Relaxed crystal structures

Sc3PtSi3 (Pnma), relaxed in r2SCAN:
{"group": "Pnma", "cell": {"a": 11.692, "b": 4.034, "c": 10.21}, "sites": [["Sc", "4c", 0.0213, 0.25, 0.1238], ["Sc", "4c", 0.0992, 0.25, 0.4198], ["Sc", "4c", 0.3009, 0.25, 0.1581], ["Pt", "4c", 0.1787, 0.25, 0.8864], ["Si", "4c", 0.0428, 0.25, 0.6892], ["Si", "4c", 0.3246, 0.25, 0.5162], ["Si", "4c", 0.3441, 0.25, 0.7468]]}

Sc3RuSi3 (Pnma), relaxed in r2SCAN:
{"group": "Pnma", "cell": {"a": 11.701, "b": 3.988, "c": 10.267}, "sites": [["Sc", "4c", 0.0195, 0.25, 0.1226], ["Sc", "4c", 0.1049, 0.25, 0.4212], ["Sc", "4c", 0.2982, 0.25, 0.1605], ["Ru", "4c", 0.1778, 0.25, 0.89], ["Si", "4c", 0.0449, 0.25, 0.6949], ["Si", "4c", 0.3225, 0.25, 0.514], ["Si", "4c", 0.3424, 0.25, 0.7516]]}

Zr3RuSi3 (Pnma), relaxed in r2SCAN:
{"group": "Pnma", "cell": {"a": 11.753, "b": 3.916, "c": 10.347}, "sites": [["Zr", "4c", 0.0212, 0.25, 0.1233], ["Zr", "4c", 0.0972, 0.25, 0.4249], ["Zr", "4c", 0.3014, 0.25, 0.1577], ["Ru", "4c", 0.1795, 0.25, 0.8858], ["Si", "4c", 0.0431, 0.25, 0.6957], ["Si", "4c", 0.3248, 0.25, 0.5135], ["Si", "4c", 0.341, 0.25, 0.7498]]}

Sc3PdSi3 (Pnma), relaxed in r2SCAN:
{"group": "Pnma", "cell": {"a": 11.735, "b": 4.025, "c": 10.279}, "sites": [["Sc", "4c", 0.0218, 0.25, 0.1245], ["Sc", "4c", 0.0994, 0.25, 0.4212], ["Sc", "4c", 0.2999, 0.25, 0.1595], ["Pd", "4c", 0.1798, 0.25, 0.8871], ["Si", "4c", 0.0423, 0.25, 0.6892], ["Si", "4c", 0.3258, 0.25, 0.5185], ["Si", "4c", 0.3451, 0.25, 0.7484]]}

Sc3NiSi3 (Pnma), relaxed in r2SCAN:
{"group": "Pnma", "cell": {"a": 11.638, "b": 3.984, "c": 9.977}, "sites": [["Sc", "4c", 0.0268, 0.25, 0.1192], ["Sc", "4c", 0.0977, 0.25, 0.42], ["Sc", "4c", 0.3021, 0.25, 0.1608], ["Ni", "4c", 0.1795, 0.25, 0.8859], ["Si", "4c", 0.0429, 0.25, 0.6973], ["Si", "4c", 0.3228, 0.25, 0.5061], ["Si", "4c", 0.3393, 0.25, 0.7492]]}

Sc3ReSi3 (Pnma), relaxed in r2SCAN:
{"group": "Pnma", "cell": {"a": 11.823, "b": 3.865, "c": 10.562}, "sites": [["Sc", "4c", 0.0157, 0.25, 0.1239], ["Sc", "4c", 0.1087, 0.25, 0.424], ["Sc", "4c", 0.2979, 0.25, 0.1606], ["Re", "4c", 0.1775, 0.25, 0.8846], ["Si", "4c", 0.0428, 0.25, 0.6914], ["Si", "4c", 0.3232, 0.25, 0.5223], ["Si", "4c", 0.346, 0.25, 0.7511]]}

Sc3ReSi3 (P21/c), relaxed in r2SCAN:
{"group": "P2_1/c", "cell": {"a": 7.733, "b": 10.549, "c": 11.836, "beta": 89.95}, "sites": [["Sc", "4e", 0.124, 0.1254, 0.0154], ["Sc", "4e", 0.6262, 0.1214, 0.017], ["Sc", "4e", 0.1213, 0.4227, 0.1077], ["Sc", "4e", 0.6282, 0.426, 0.1095], ["Sc", "4e", 0.124, 0.1664, 0.2978], ["Sc", "4e", 0.6262, 0.1581, 0.2978], ["Re", "4e", 0.1405, 0.8838, 0.1789], ["Re", "4e", 0.6083, 0.8847, 0.1771], ["Si", "4e", 0.127, 0.6919, 0.0425], ["Si", "4e", 0.6229, 0.6923, 0.0433], ["Si", "4e", 0.1243, 0.5116, 0.3224], ["Si", "4e", 0.6265, 0.531, 0.3245], ["Si", "4e", 0.1268, 0.7477, 0.3461], ["Si", "4e", 0.6236, 0.7555, 0.3463]]}
